Relaxed surfaces of ThN (Fm-3m)

Miller indices refer to the conventional cell with roughly a = 5.2 Å. A slab's termination, or an adsorbate's site, needn't be the most stable one. Unless it was free, the lattice is the bulk crystal's, which may come from another functional.

A (100) slab with H added as an adsorbate (HN16Th16), relaxed in r2SCAN with the first 16 atoms held:
33
Lattice="7.3104 0 0 0 7.3104 0 0 0 23.3738" pbc="T T F"
Th 0 0 6.627
Th 3.655 0 6.627
Th 0 3.655 6.627
Th 3.655 3.655 6.627
N 1.828 1.828 6.722
N 5.483 1.828 6.722
N 1.828 5.483 6.722
N 5.483 5.483 6.722
N 0 0 8.933
N 3.655 0 8.933
N 0 3.655 8.933
N 3.655 3.655 8.933
Th 1.828 1.828 9.215
Th 5.483 1.828 9.215
Th 1.828 5.483 9.215
Th 5.483 5.483 9.215
Th -0.001 3.673 11.676
Th 3.655 3.665 11.655
Th -0.001 7.292 11.676
Th 3.655 7.3 11.655
N 1.823 1.827 11.934
N 5.486 1.827 11.934
N 1.818 5.483 11.955
N 5.492 5.482 11.954
N 3.652 0.15 14.065
N 3.655 3.503 14.064
N 0 0.001 14.191
Th 1.837 1.828 14.234
Th 5.472 1.827 14.234
N 7.307 3.653 14.191
Th 1.88 5.484 14.305
Th 5.431 5.481 14.304
H 3.656 5.484 15.952

A (100) slab with S added as an adsorbate (N16STh16), relaxed in r2SCAN with the first 16 atoms held:
33
Lattice="7.3104 0 0 0 7.3104 0 0 0 23.3738" pbc="T T F"
Th 0 0 6.627
Th 3.655 0 6.627
Th 0 3.655 6.627
Th 3.655 3.655 6.627
N 1.828 1.828 6.722
N 5.483 1.828 6.722
N 1.828 5.483 6.722
N 5.483 5.483 6.722
N 0 0 8.933
N 3.655 0 8.933
N 0 3.655 8.933
N 3.655 3.655 8.933
Th 1.828 1.828 9.215
Th 5.483 1.828 9.215
Th 1.828 5.483 9.215
Th 5.483 5.483 9.215
Th 0.015 0 11.665
Th 3.64 0 11.665
Th 0.02 3.655 11.69
Th 3.635 3.655 11.69
N 1.828 1.837 11.971
N 5.483 1.85 11.961
N 1.828 5.473 11.971
N 5.483 5.46 11.961
N 3.87 0 14.004
N 7.096 0 14.004
N 3.663 3.655 14.173
N 7.303 3.655 14.173
Th 5.483 1.802 14.277
Th 5.483 5.508 14.277
Th 1.828 1.788 14.392
Th 1.828 5.523 14.392
S 1.828 0 16.502
